Relaxed structures from a DFT study of these cases:
- (cyclopentadienyl)tris(dimethylamido)hafnium adsorbed on a full inhibitor layer of hexanethiol (bound by HexSH + OH* → C6H13S* + H2O; 4.2 per nm²) on amorphous HfO2 with 6.7 OH per nm²
- the reaction [C6H13S]* + HfCp(NMe2)3 → NMe2* + [C6H13S]Hf(C5H5)(NMe2)2 (HfCp(NMe2)3 = (cyclopentadienyl)tris(dimethylamido)hafnium) at a full inhibitor layer of hexanethiol (bound by HexSH + OH* → C6H13S* + H2O; 4.2 per nm²) on amorphous HfO2 with 6.7 OH per nm²
- the reaction O-H* + HfCp(NMe2)3 → O-Hf(C5H5)(NMe2)2* + HNMe2 (HfCp(NMe2)3 = (cyclopentadienyl)tris(dimethylamido)hafnium) at a full inhibitor layer of hexanethiol (bound by HexSH + OH* → C6H13S* + H2O; 4.2 per nm²) on amorphous HfO2 with 6.7 OH per nm²
- (cyclopentadienyl)tris(dimethylamido)hafnium adsorbed on a full inhibitor layer of hexanethiol (bound by HexSH + OH* → C6H13S* + H2O; 4.2 per nm²), less one molecule per cell, on amorphous HfO2 with 6.7 OH per nm²
- the reaction [C6H13S]* + HfCp(NMe2)3 → NMe2* + [C6H13S]Hf(C5H5)(NMe2)2 (HfCp(NMe2)3 = (cyclopentadienyl)tris(dimethylamido)hafnium) at a full inhibitor layer of hexanethiol (bound by HexSH + OH* → C6H13S* + H2O; 4.2 per nm²), less one molecule per cell, on amorphous HfO2 with 6.7 OH per nm²
- the reaction O-H* + HfCp(NMe2)3 → O-Hf(C5H5)(NMe2)2* + HNMe2 (HfCp(NMe2)3 = (cyclopentadienyl)tris(dimethylamido)hafnium) at a full inhibitor layer of hexanethiol (bound by HexSH + OH* → C6H13S* + H2O; 4.2 per nm²), less one molecule per cell, on amorphous HfO2 with 6.7 OH per nm²

They can include metastable forms and reference structures, such as a clean host or a free molecule. Learned potentials proposed many of the starting structures, and made any amorphous part.

A slab (C41H97Hf29N3O58S5), relaxed in r2SCAN+rVV10 with the first 49 atoms held:
233
Lattice="11.0452 0 0 -0.3012 10.8186 0 0 0 37.5" pbc="T T F"
H 3.936 6.808 6
O 4.147 7.473 6.655
H 0.503 1.544 7.021
H 2.618 3.776 7.005
O 1.034 0.885 7.479
O 1.971 3.436 7.627
H 6.892 8.544 7.691
O 1.544 9.102 7.87
O 9.528 8.735 8.066
Hf 3.057 7.979 8.209
H 4.377 10.627 8.22
O 2.018 6.307 8.3
O 4.565 9.685 8.312
O 6.901 8.257 8.61
Hf -0.088 9.996 8.559
O 10.165 4.413 8.75
Hf 2.333 1.742 8.914
O 4.261 1.958 8.916
Hf 1.026 4.792 8.981
H 6.879 6.044 8.958
O 9.872 0.572 9.287
O 6.962 5.309 9.578
O 7.571 2.533 9.751
Hf 8.725 8.243 9.782
O 1.72 0.124 9.932
Hf 5.617 9.168 10.042
O 1.548 3.061 10.13
Hf 8.717 4.309 10.109
O 3.958 7.954 10.117
Hf 5.618 2.347 10.356
O 9.403 6.454 10.39
O 10.53 9.066 10.431
O 5.564 0.263 10.567
Hf 8.797 1.012 10.78
O 7.66 9.826 10.836
O 0.983 5.385 10.872
O 5.046 4.194 10.951
O 6.887 7.56 10.973
O 9.74 2.813 11.216
Hf 6.206 5.764 11.69
O 1.466 8.172 11.661
Hf 0.733 10.249 11.7
Hf -0.152 6.857 11.828
Hf 0.517 3.438 11.92
O 7.726 4.499 11.956
O 4.279 2.079 12.061
O 6.846 1.814 12.203
Hf 3.387 7.977 12.179
O 5.192 9.052 12.168
O 9.977 0.194 12.255
O 1.01 1.506 12.355
O 4.185 6.154 12.366
O 10.275 5.044 12.609
O 2.802 10.186 12.592
Hf 5.137 0.314 12.689
Hf 7.375 8.693 12.742
Hf 4.038 3.963 12.797
O 9.399 8.117 12.807
O 2.048 4.136 13.171
O 6.8 6.86 13.413
O 6.682 10.436 13.507
Hf 7.401 3.17 13.58
O 5.788 4.369 13.607
O 0.431 9.917 13.72
O 0.394 6.847 13.927
Hf 10.776 1.081 13.99
O -0.033 3.162 14.22
O 8.85 1.79 14.3
O 3.015 8.079 14.285
O 3.804 2.788 14.534
Hf 10.26 5.135 14.595
O 4.421 0.123 14.651
O 8.264 4.73 14.837
Hf 10.129 8.607 14.756
Hf 2.214 10.091 14.77
O 6.464 1.841 14.941
O 7.868 8.692 14.934
Hf 7.88 0.215 15.142
O 1.56 1.231 15.064
Hf 1.924 3.36 15.09
H 4.823 7.04 15.082
Hf 7.469 6.633 15.304
O 9.579 10.526 15.346
O 3.277 5.282 15.353
Hf 1.88 6.826 15.419
O 9.502 6.828 15.618
O 5.393 6.761 15.819
O 0.897 8.625 15.831
O 0.796 5.011 15.859
Hf 4.688 1.704 15.955
H 6.6 3.513 16.605
O 5.653 3.455 16.768
O 3.137 3.104 16.888
Hf 4.5 5.155 16.957
H 1.128 0.991 17.337
S 2.968 10.716 17.259
S 6.724 0.411 17.39
H 9.121 4.891 17.484
H 5.505 9.007 17.627
H 2.896 3.129 17.832
S 7.029 6.011 17.781
S 2.972 7.132 17.775
C 1.78 0.56 18.098
H 7.93 3.795 18.204
C 8.341 4.81 18.243
H 7.171 9.113 18.22
H 0.427 9.516 18.219
C 6.196 9.606 18.223
H 0.749 7.226 18.656
H 2.113 1.355 18.77
H 1.457 5.612 18.888
C 0.764 10.305 18.898
H 10.164 0.426 19.039
H 4.695 2.142 18.963
C 1.645 6.684 18.97
S 4.023 4.453 19.387
H 6.042 3.143 19.471
C 8.923 5.091 19.62
H 1.484 9.847 19.583
C 5.683 9.766 19.645
H 4.655 10.144 19.615
C 10.946 0.046 19.709
C 4.995 2.92 19.675
H 9.871 4.542 19.704
H 9.176 6.155 19.689
H 5.162 7.684 19.861
H 9.561 9.034 20.108
H 6.284 10.518 20.168
H 0.257 0.906 20.291
C 2.052 7.056 20.386
H 6.778 8.077 20.395
C 5.742 8.443 20.399
H 2.156 8.143 20.464
H 3.346 0.921 20.577
H 7.017 5.141 20.631
H 3.036 6.629 20.594
H 7.862 3.603 20.743
C 10.061 9.835 20.671
C 8.01 4.691 20.768
C 4.813 2.391 21.089
H 2.661 2.457 21.098
H 0.059 6.942 21.221
H -0.16 9.355 21.212
H 8.202 10.805 21.19
H 5.6 1.649 21.28
C 3.458 1.733 21.31
H 0.988 5.454 21.34
C 1.062 6.546 21.424
C 9.099 10.428 21.695
H 4.967 3.201 21.812
C 5.255 8.532 21.84
H 4.202 8.844 21.863
C 8.574 5.088 22.124
H 4.786 6.448 22.066
H 1.611 10.442 22.103
H 9.878 0.481 22.156
H 9.614 4.749 22.205
H 8.614 6.183 22.194
H 6.444 6.853 22.427
H 8.187 8.57 22.357
H 5.815 9.313 22.37
C 5.413 7.198 22.562
H 1.131 1.078 22.694
C 3.282 1.158 22.706
C 1.487 6.917 22.839
C 8.713 9.431 22.779
C 1.974 0.4 22.876
H 4.117 0.483 22.928
H 1.576 8.009 22.917
H 2.491 6.516 23.024
H 6.711 4.746 23.141
H 7.857 3.433 23.274
C 7.774 4.526 23.291
H 9.606 9.054 23.288
H 3.344 1.959 23.451
H 8.068 9.881 23.539
H 7.091 1.37 23.697
H 10.578 6.806 23.723
H 0.45 5.319 23.823
C 0.536 6.409 23.912
C 5.097 7.25 24.052
H 4.138 7.74 24.241
C 1.537 10.582 24.251
H 9.964 0.941 24.356
H 2.36 9.887 24.438
H 0.598 10.033 24.352
C 6.356 1.271 24.482
H 5.053 6.249 24.488
C 8.23 5.062 24.641
H 5.866 7.804 24.596
H 8.076 6.143 24.702
H 9.296 4.876 24.797
H 5.971 9.886 24.783
H 5.766 3.375 24.908
H 1.868 0.521 25.038
H 9.129 2.388 24.958
C 5.918 0.05 25.053
C 5.654 2.322 25.115
C 9.744 1.533 25.258
C 0.976 6.773 25.324
H 7.693 4.591 25.467
H 1.967 6.366 25.541
H 1.03 7.856 25.451
H 10.703 1.936 25.62
H 9.761 9.74 25.851
C 4.946 0.346 26.033
C 4.788 1.75 26.076
H 0.282 6.384 26.073
N 9.081 0.751 26.28
H 4.115 2.284 26.73
H 4.129 10.45 26.655
C 9.586 10.439 26.685
Hf 7.189 1.238 26.865
H 10.577 10.762 27.04
H 6.269 9.091 27.285
H 6.786 5.097 27.507
H 9.097 9.893 27.492
H 5.493 3.886 27.579
N 7.44 3.092 27.697
H 9.085 4.428 27.654
H 9.497 2.73 27.977
C 6.48 4.142 27.964
C 8.755 3.507 28.162
C 6.316 9.402 28.332
N 6.672 10.799 28.453
H 7.057 8.758 28.829
H 5.339 9.183 28.793
H 6.381 4.326 29.044
H 8.746 3.722 29.242
C 7.09 0.365 29.846
H 7.351 1.42 29.933
H 6.148 0.201 30.392
H 7.564 10.595 30.359

A slab (C41H97Hf29N3O58S5), relaxed in r2SCAN+rVV10 with the first 49 atoms held:
233
Lattice="11.0452 0 0 -0.3012 10.8186 0 0 0 37.5" pbc="T T F"
H 3.936 6.808 6
O 4.147 7.473 6.655
H 0.503 1.544 7.021
H 2.618 3.776 7.005
O 1.034 0.885 7.479
O 1.971 3.436 7.627
H 6.892 8.544 7.691
O 1.544 9.102 7.87
O 9.528 8.735 8.066
Hf 3.057 7.979 8.209
H 4.377 10.627 8.22
O 2.018 6.307 8.3
O 4.565 9.685 8.312
O 6.901 8.257 8.61
Hf -0.088 9.996 8.559
O 10.165 4.413 8.75
Hf 2.333 1.742 8.914
O 4.261 1.958 8.916
Hf 1.026 4.792 8.981
H 6.879 6.044 8.958
O 9.872 0.572 9.287
O 6.962 5.309 9.578
O 7.571 2.533 9.751
Hf 8.725 8.243 9.782
O 1.72 0.124 9.932
Hf 5.617 9.168 10.042
O 1.548 3.061 10.13
Hf 8.717 4.309 10.109
O 3.958 7.954 10.117
Hf 5.618 2.347 10.356
O 9.403 6.454 10.39
O 10.53 9.066 10.431
O 5.564 0.263 10.567
Hf 8.797 1.012 10.78
O 7.66 9.826 10.836
O 0.983 5.385 10.872
O 5.046 4.194 10.951
O 6.887 7.56 10.973
O 9.74 2.813 11.216
Hf 6.206 5.764 11.69
O 1.466 8.172 11.661
Hf 0.733 10.249 11.7
Hf -0.152 6.857 11.828
Hf 0.517 3.438 11.92
O 7.726 4.499 11.956
O 4.279 2.079 12.061
O 6.846 1.814 12.203
Hf 3.387 7.977 12.179
O 5.192 9.052 12.168
O 9.979 0.194 12.254
O 1.012 1.507 12.356
O 4.184 6.154 12.364
O 10.275 5.045 12.61
O 2.802 10.184 12.593
Hf 5.139 0.314 12.687
Hf 7.375 8.693 12.742
Hf 4.038 3.963 12.796
O 9.399 8.117 12.808
O 2.048 4.137 13.172
O 6.799 6.86 13.414
O 6.683 10.436 13.506
Hf 7.402 3.171 13.579
O 5.788 4.37 13.606
O 0.432 9.916 13.72
O 0.392 6.847 13.929
Hf 10.777 1.08 13.99
O -0.034 3.162 14.22
O 8.851 1.791 14.297
O 3.014 8.078 14.287
O 3.805 2.791 14.534
O 4.424 0.125 14.647
Hf 10.257 5.135 14.596
O 8.261 4.73 14.841
Hf 10.128 8.606 14.757
Hf 2.217 10.09 14.767
O 6.466 1.844 14.939
O 7.867 8.692 14.934
Hf 7.882 0.216 15.14
O 1.559 1.23 15.069
Hf 1.923 3.359 15.09
H 4.816 7.033 15.082
Hf 7.465 6.634 15.306
O 9.58 10.526 15.345
O 3.274 5.283 15.359
Hf 1.876 6.826 15.422
O 9.499 6.828 15.619
O 5.386 6.759 15.82
O 0.897 8.627 15.832
O 0.793 5.01 15.859
Hf 4.693 1.706 15.952
H 6.599 3.521 16.606
O 5.652 3.458 16.77
O 3.136 3.101 16.888
Hf 4.493 5.154 16.964
S 2.993 10.705 17.247
S 6.735 0.417 17.389
H 1.143 0.955 17.366
H 9.13 4.945 17.529
H 5.497 9.022 17.619
H 2.897 3.127 17.833
S 7.014 6.026 17.783
S 2.937 7.105 17.8
C 1.818 0.537 18.115
H 7.936 3.815 18.192
H 7.16 9.111 18.224
C 6.19 9.614 18.219
C 8.329 4.835 18.262
H 0.515 9.471 18.262
H 0.702 7.146 18.661
H 2.155 1.341 18.775
H 1.434 5.541 18.87
C 0.84 10.273 18.932
H 4.651 2.097 18.972
C 1.604 6.613 18.974
H 10.232 0.371 19.086
H 6.022 3.081 19.447
S 4.02 4.421 19.396
H 1.581 9.836 19.61
C 5.669 9.79 19.634
H 4.656 10.206 19.591
C 4.977 2.876 19.673
C 8.862 5.098 19.662
H 9.805 4.546 19.773
H 9.114 6.161 19.754
C 10.714 10.803 19.751
H 5.057 7.734 19.863
H 9.679 8.938 20.07
H 6.292 10.521 20.162
H 0.311 0.834 20.357
C 1.992 6.965 20.401
H 6.687 8.063 20.403
C 5.668 8.472 20.396
H 2.072 8.053 20.501
H 3.376 0.838 20.645
H 6.928 5.16 20.616
H 2.983 6.556 20.608
H 7.74 3.603 20.709
C 10.137 9.735 20.672
C 7.907 4.686 20.77
H 2.664 2.386 21.087
C 4.816 2.358 21.096
H 8.263 10.689 21.148
H 0.001 6.812 21.24
H -0.086 9.26 21.223
H 5.615 1.629 21.288
C 3.471 1.686 21.337
H 0.942 5.328 21.313
C 1.008 6.418 21.426
C 9.121 10.258 21.679
H 4.963 3.182 21.804
C 5.174 8.607 21.831
H 4.12 8.919 21.834
H 4.733 6.524 22.128
H 8.21 8.34 22.085
H 9.87 0.263 22.248
C 8.436 5.029 22.153
H 8.531 6.118 22.249
H 1.672 10.386 22.229
H 9.453 4.633 22.266
H 5.732 9.405 22.34
H 6.37 6.98 22.533
C 5.328 7.308 22.612
C 8.654 9.172 22.636
H 1.142 1.042 22.675
C 3.284 1.18 22.76
C 1.439 6.754 22.848
C 1.989 0.4 22.944
H 4.134 0.539 23.034
H 2.447 6.356 23.016
H 1.523 7.845 22.954
H 6.527 4.805 23.122
H 7.557 3.397 23.216
H 9.498 8.775 23.209
C 7.565 4.49 23.278
H 7.914 9.541 23.348
H 3.3 2.03 23.452
H 0.418 5.131 23.815
H 10.54 6.615 23.757
H 6.341 1.718 23.945
C 0.502 6.219 23.922
C 4.956 7.431 24.082
H 3.939 7.815 24.205
H 8.975 1.935 24.379
C 1.498 10.684 24.356
H 0.56 10.13 24.45
C 6.937 1.071 24.572
H 5.008 6.465 24.592
H 5.636 8.116 24.594
H 2.312 10.007 24.63
C 8.037 4.933 24.655
C 8.325 1.188 24.809
H 9.082 4.656 24.82
H 7.969 6.021 24.756
H 1.785 0.678 25.087
H 4.606 3.774 25.115
C 0.968 6.561 25.331
C 6.153 10.797 25.328
H 4.459 2.028 25.395
H 5.128 10.458 25.375
H 7.444 4.477 25.45
H 1.954 6.136 25.533
H 1.044 7.644 25.462
C 8.706 0.159 25.705
C 4.544 2.993 25.893
C 7.249 10.229 26.026
H 10.178 2.561 26.139
H 0.277 6.182 26.087
H 9.4 10.805 26.086
H 3.604 3.165 26.442
H 7.203 9.382 26.695
N 5.682 3.025 26.782
H 5.707 5.143 26.884
Hf 7.178 1.659 27.058
H 10.283 4.031 27.113
C 10.116 2.944 27.157
C 5.69 4.261 27.544
H 10.951 2.517 27.733
N 8.841 2.631 27.768
H 4.793 4.346 28.176
H 6.566 4.322 28.193
N 6.508 0.786 28.773
H 4.524 1.448 28.76
C 8.827 3.14 29.131
H 8.102 10.749 29.092
H 8.936 4.235 29.153
C 5.167 0.763 29.313
H 4.419 10.576 29.264
H 6.744 9.668 29.463
C 7.087 10.714 29.5
H 7.896 2.88 29.637
H 9.659 2.723 29.72
H 5.158 1.063 30.373
H 7.456 0.177 30.562

A slab (C41H97Hf29N3O58S5), relaxed in r2SCAN+rVV10 with the first 49 atoms held:
233
Lattice="11.0452 0 0 -0.3012 10.8186 0 0 0 37.5" pbc="T T F"
H 3.936 6.808 6
O 4.147 7.473 6.655
H 0.503 1.544 7.021
H 2.618 3.776 7.005
O 1.034 0.885 7.479
O 1.971 3.436 7.627
H 6.892 8.544 7.691
O 1.544 9.102 7.87
O 9.528 8.735 8.066
Hf 3.057 7.979 8.209
H 4.377 10.627 8.22
O 2.018 6.307 8.3
O 4.565 9.685 8.312
O 6.901 8.257 8.61
Hf -0.088 9.996 8.559
O 10.165 4.413 8.75
Hf 2.333 1.742 8.914
O 4.261 1.958 8.916
Hf 1.026 4.792 8.981
H 6.879 6.044 8.958
O 9.872 0.572 9.287
O 6.962 5.309 9.578
O 7.571 2.533 9.751
Hf 8.725 8.243 9.782
O 1.72 0.124 9.932
Hf 5.617 9.168 10.042
O 1.548 3.061 10.13
Hf 8.717 4.309 10.109
O 3.958 7.954 10.117
Hf 5.618 2.347 10.356
O 9.403 6.454 10.39
O 10.53 9.066 10.431
O 5.564 0.263 10.567
Hf 8.797 1.012 10.78
O 7.66 9.826 10.836
O 0.983 5.385 10.872
O 5.046 4.194 10.951
O 6.887 7.56 10.973
O 9.74 2.813 11.216
Hf 6.206 5.764 11.69
O 1.466 8.172 11.661
Hf 0.733 10.249 11.7
Hf -0.152 6.857 11.828
Hf 0.517 3.438 11.92
O 7.726 4.499 11.956
O 4.279 2.079 12.061
O 6.846 1.814 12.203
Hf 3.387 7.977 12.179
O 5.192 9.052 12.168
O 9.979 0.194 12.254
O 1.013 1.507 12.357
O 4.183 6.153 12.362
O 10.275 5.045 12.611
O 2.802 10.184 12.593
Hf 5.141 0.315 12.686
Hf 7.375 8.691 12.743
Hf 4.038 3.964 12.795
O 9.4 8.118 12.807
O 2.047 4.138 13.172
O 6.801 6.858 13.416
O 6.684 10.436 13.503
Hf 7.402 3.173 13.579
O 5.788 4.371 13.604
O 0.433 9.917 13.72
O 0.391 6.848 13.931
Hf 10.779 1.081 13.99
O -0.033 3.163 14.22
O 8.853 1.793 14.295
O 3.014 8.078 14.288
O 3.805 2.793 14.534
O 4.423 0.126 14.646
Hf 10.256 5.135 14.597
O 8.26 4.728 14.845
Hf 10.129 8.605 14.757
Hf 2.218 10.089 14.765
O 6.466 1.845 14.935
O 7.867 8.692 14.934
Hf 7.884 0.217 15.135
O 1.561 1.232 15.069
Hf 1.924 3.36 15.09
H 4.816 7.034 15.084
Hf 7.464 6.632 15.311
O 9.58 10.527 15.343
O 3.275 5.285 15.361
Hf 1.876 6.825 15.424
O 9.497 6.828 15.621
O 5.385 6.761 15.823
O 0.897 8.628 15.831
O 0.792 5.01 15.86
Hf 4.693 1.707 15.95
H 6.598 3.519 16.611
O 5.651 3.46 16.77
O 3.137 3.102 16.889
Hf 4.492 5.155 16.971
S 2.995 10.707 17.248
S 6.738 0.43 17.376
H 1.15 0.967 17.361
H 9.088 4.882 17.58
H 5.492 9.042 17.643
H 2.893 3.117 17.831
S 7 6.027 17.795
S 2.933 7.105 17.802
C 1.819 0.542 18.112
H 7.156 9.134 18.248
H 0.5 9.483 18.246
C 6.19 9.643 18.231
H 7.858 3.806 18.265
C 8.28 4.815 18.313
H 0.7 7.161 18.668
H 2.156 1.341 18.778
H 1.421 5.551 18.876
C 0.83 10.279 18.921
H 4.644 2.1 18.997
C 1.599 6.622 18.98
H 10.235 0.406 19.074
S 4.015 4.43 19.401
H 6.013 3.082 19.482
H 1.564 9.832 19.6
C 5.666 9.862 19.637
H 4.669 10.312 19.578
C 4.964 2.883 19.695
C 8.813 5.099 19.709
C 10.707 10.817 19.739
H 9.742 4.529 19.84
H 9.092 6.158 19.772
H 4.981 7.835 19.913
H 9.607 8.983 20.033
H 6.311 10.583 20.154
H 0.315 0.834 20.357
C 1.991 6.975 20.404
C 5.609 8.567 20.434
H 2.089 8.062 20.497
H 6.612 8.123 20.472
H 6.867 5.212 20.636
H 2.975 6.551 20.615
C 10.106 9.748 20.644
H 3.317 0.884 20.681
H 7.68 3.666 20.841
C 7.845 4.751 20.832
C 4.785 2.379 21.122
H 2.635 2.452 21.099
H -0.006 6.845 21.232
H -0.125 9.229 21.168
H 8.291 10.781 21.185
H 5.567 1.633 21.321
H 0.93 5.361 21.347
C 3.425 1.738 21.364
C 0.999 6.453 21.435
C 9.134 10.288 21.684
H 4.947 3.207 21.823
H 4.045 9.105 21.819
C 5.095 8.779 21.851
H 8.135 8.406 22.044
C 8.358 5.199 22.192
H 8.48 6.289 22.181
H 4.642 6.716 22.25
H 9.938 0.247 22.269
H 5.654 9.598 22.326
H 1.546 10.505 22.255
H 9.364 4.793 22.362
C 8.626 9.197 22.615
H 1.07 1.187 22.711
H 6.264 7.2 22.685
C 5.22 7.528 22.708
C 3.215 1.252 22.791
C 1.421 6.825 22.851
H 1.523 7.918 22.921
C 1.896 0.515 22.974
H 2.421 6.417 23.043
H 4.043 0.588 23.077
H 6.413 5.033 23.092
H 9.456 8.74 23.163
H 7.912 9.577 23.347
C 7.452 4.807 23.352
H 3.253 2.105 23.478
H 7.501 3.722 23.494
H 6.602 1.747 23.621
H 10.512 6.753 23.741
H 0.361 5.256 23.864
C 0.464 6.346 23.933
H 9.228 1.805 24.116
C 4.793 7.74 24.153
H 3.764 8.105 24.212
C 7.118 1.163 24.367
C 1.392 10.798 24.384
H 7.754 6.595 24.539
H 0.442 10.265 24.476
C 8.504 1.182 24.62
H 5.138 2.884 24.581
H 5.438 8.476 24.638
C 7.826 5.509 24.65
H 4.851 6.816 24.732
H 2.192 10.103 24.654
H 8.855 5.272 24.935
H 1.698 0.79 25.118
H 4.825 4.514 25.178
H 5.466 0.006 25.316
C 6.521 0.234 25.255
C 0.92 6.732 25.333
H 1.029 7.816 25.421
C 4.835 3.448 25.458
H 7.179 5.202 25.475
H 1.89 6.284 25.569
C 8.774 0.253 25.654
H 3.793 3.175 25.693
H 10.621 2.244 25.909
H 10.682 4.014 25.894
C 7.247 10.479 26.042
H 9.741 0.044 26.088
H 0.208 6.407 26.094
C 10.445 3.134 26.511
N 5.708 3.198 26.584
Hf 7.408 2.042 26.763
H 7.117 9.737 26.815
N 9.089 3.177 27.007
H 0.125 3.126 27.339
H 9.096 5.278 27.318
H 5.322 5.056 27.54
C 5.24 3.972 27.723
H 4.179 3.762 27.93
C 8.912 4.339 27.862
H 5.162 0.931 28.327
H 7.897 4.389 28.263
H 5.807 3.732 28.624
N 7.172 1.429 28.692
H 9.602 4.312 28.718
C 5.933 0.794 29.092
H 5.754 10.531 29.261
H 9.119 1.754 29.384
C 8.199 1.258 29.695
H 8.429 0.196 29.876
H 5.547 1.225 30.028
H 7.887 1.685 30.66

A slab (C30H74Hf28O58S5), relaxed in r2SCAN+rVV10 with the first 49 atoms held:
195
Lattice="11.0452 0 0 -0.3012 10.8186 0 0 0 35" pbc="T T F"
H 3.936 6.808 6
O 4.147 7.473 6.655
H 0.503 1.544 7.021
H 2.618 3.776 7.005
O 1.034 0.885 7.479
O 1.971 3.436 7.627
H 6.892 8.544 7.691
O 1.544 9.102 7.869
O 9.528 8.735 8.066
Hf 3.057 7.979 8.209
H 4.377 10.627 8.22
O 2.018 6.307 8.3
O 4.565 9.685 8.311
O 6.901 8.257 8.61
Hf -0.088 9.996 8.559
O 10.165 4.413 8.75
Hf 2.333 1.742 8.914
O 4.261 1.958 8.916
Hf 1.026 4.792 8.981
H 6.879 6.044 8.958
O 9.872 0.572 9.287
O 6.962 5.309 9.578
O 7.571 2.533 9.751
Hf 8.725 8.243 9.782
O 1.72 0.124 9.932
Hf 5.617 9.168 10.042
O 1.548 3.061 10.13
Hf 8.717 4.309 10.109
O 3.958 7.954 10.117
Hf 5.618 2.347 10.356
O 9.403 6.454 10.389
O 10.53 9.066 10.431
O 5.564 0.263 10.567
Hf 8.797 1.012 10.78
O 7.66 9.826 10.836
O 0.983 5.385 10.872
O 5.046 4.194 10.951
O 6.887 7.56 10.973
O 9.74 2.813 11.216
Hf 6.206 5.764 11.69
O 1.466 8.172 11.661
Hf 0.733 10.249 11.7
Hf -0.152 6.857 11.828
Hf 0.517 3.438 11.92
O 7.726 4.499 11.956
O 4.279 2.079 12.061
O 6.846 1.814 12.203
Hf 3.387 7.977 12.179
O 5.192 9.052 12.168
O 9.98 0.195 12.255
O 1.012 1.507 12.351
O 4.19 6.156 12.379
O 10.277 5.046 12.609
O 2.807 10.186 12.589
Hf 5.14 0.313 12.686
Hf 7.378 8.693 12.742
Hf 4.037 3.958 12.791
O 9.401 8.12 12.805
O 2.05 4.14 13.175
O 6.826 6.854 13.405
O 6.679 10.437 13.51
Hf 7.399 3.172 13.581
O 5.786 4.368 13.594
O 0.436 9.918 13.722
O 0.388 6.853 13.933
Hf 10.782 1.082 13.989
O -0.032 3.164 14.218
O 8.85 1.791 14.292
O 2.971 8.078 14.269
O 4.418 0.142 14.647
O 3.815 2.82 14.554
Hf 10.255 5.137 14.598
Hf 10.122 8.61 14.756
Hf 2.226 10.086 14.761
O 8.263 4.725 14.85
H 4.858 6.751 14.923
O 7.871 8.692 14.933
O 6.461 1.854 14.951
Hf 7.884 0.22 15.138
O 1.576 1.24 15.051
Hf 1.919 3.375 15.095
Hf 7.475 6.624 15.306
O 9.58 10.532 15.344
O 3.232 5.291 15.405
Hf 1.848 6.848 15.446
O 9.51 6.83 15.627
O 5.41 6.593 15.704
O 0.773 5.01 15.866
O 0.881 8.642 15.851
Hf 4.682 1.708 15.962
H 6.6 3.497 16.674
O 5.651 3.445 16.823
O 3.126 3.09 16.908
Hf 4.472 5.129 16.991
H 1.175 1.083 17.273
S 2.952 10.691 17.275
S 6.733 0.456 17.378
S 3.168 7.246 17.648
H 9.107 5.048 17.703
H 2.86 3.087 17.844
S 6.962 6.102 17.808
H 5.533 9.076 17.798
H 0.704 10.245 17.823
C 1.606 0.333 17.936
H 7.896 3.928 18.349
H 7.213 9.222 18.34
C 6.241 9.719 18.325
C 8.271 4.956 18.399
H 0.405 7.828 18.584
H 10.718 1.793 19.215
H 4.527 2.181 19.275
H 0.792 6.272 19.311
C 2.437 7.646 19.262
C 1.584 0.804 19.375
H 5.924 3.236 19.389
S 3.895 4.538 19.425
C 0.955 7.35 19.403
H 2.637 8.713 19.401
H 2.154 1.734 19.491
H 10.616 0.101 19.658
C 5.756 10.021 19.731
H 4.758 10.471 19.668
C 0.145 1.02 19.836
C 4.931 3.056 19.798
C 8.731 5.284 19.812
H 9.006 6.343 19.852
H 2.07 0.065 20.023
H 9.651 4.717 20.005
H 3.025 7.083 19.99
H 5.178 7.97 20.078
H 6.41 10.771 20.191
C 5.708 8.773 20.603
H 6.76 5.473 20.669
C 0.429 7.87 20.745
H 10.406 7.641 20.816
H 6.728 8.398 20.763
H 0.508 8.964 20.755
H 7.492 3.891 20.86
C 7.707 4.965 20.89
H 9.111 2.276 21.214
H 1.723 5.367 21.227
C 0.032 1.404 21.304
C 5.025 2.776 21.29
H 3.557 1.216 21.422
H 5.869 2.088 21.447
H 0.546 2.358 21.477
H 9.12 0.561 21.576
H 2.923 2.823 21.742
C 9.637 1.505 21.79
H 5.282 3.703 21.809
H 4.008 9.371 21.777
H 0.565 0.661 21.912
C 3.783 2.167 21.918
H 0.112 5.421 21.92
C 5.043 9.043 21.946
C 1.137 7.306 21.978
H 2.173 7.666 22.016
C 1.138 5.782 22.054
C 8.186 5.333 22.289
H 8.335 6.419 22.352
H 4.552 6.996 22.368
H 5.547 9.885 22.441
H 9.172 4.884 22.462
H 0.65 7.713 22.872
C 5.052 7.835 22.87
H 6.09 7.517 23.021
H 6.245 5.274 23.221
C 9.543 1.811 23.279
C 3.947 1.924 23.413
H 7.157 3.788 23.363
H 1.677 4.172 23.414
C 7.25 4.878 23.402
C 1.698 5.263 23.371
H 2.665 0.206 23.516
H 10.015 2.769 23.513
H 2.737 5.577 23.502
H 4.874 1.361 23.588
H 8.507 1.857 23.619
H 10.053 1.041 23.864
H 1.855 1.717 23.87
H 4.074 2.886 23.927
C 2.785 1.164 24.038
H 3.354 8.404 24.096
H 1.128 5.643 24.222
C 4.4 8.109 24.217
H 4.913 8.921 24.739
C 7.731 5.305 24.781
H 7.777 6.394 24.859
H 4.424 7.229 24.864
H 8.734 4.918 24.981
C 2.98 0.919 25.528
H 7.069 4.941 25.569
H 3.896 0.354 25.713
H 2.15 0.358 25.96
H 3.063 1.864 26.07
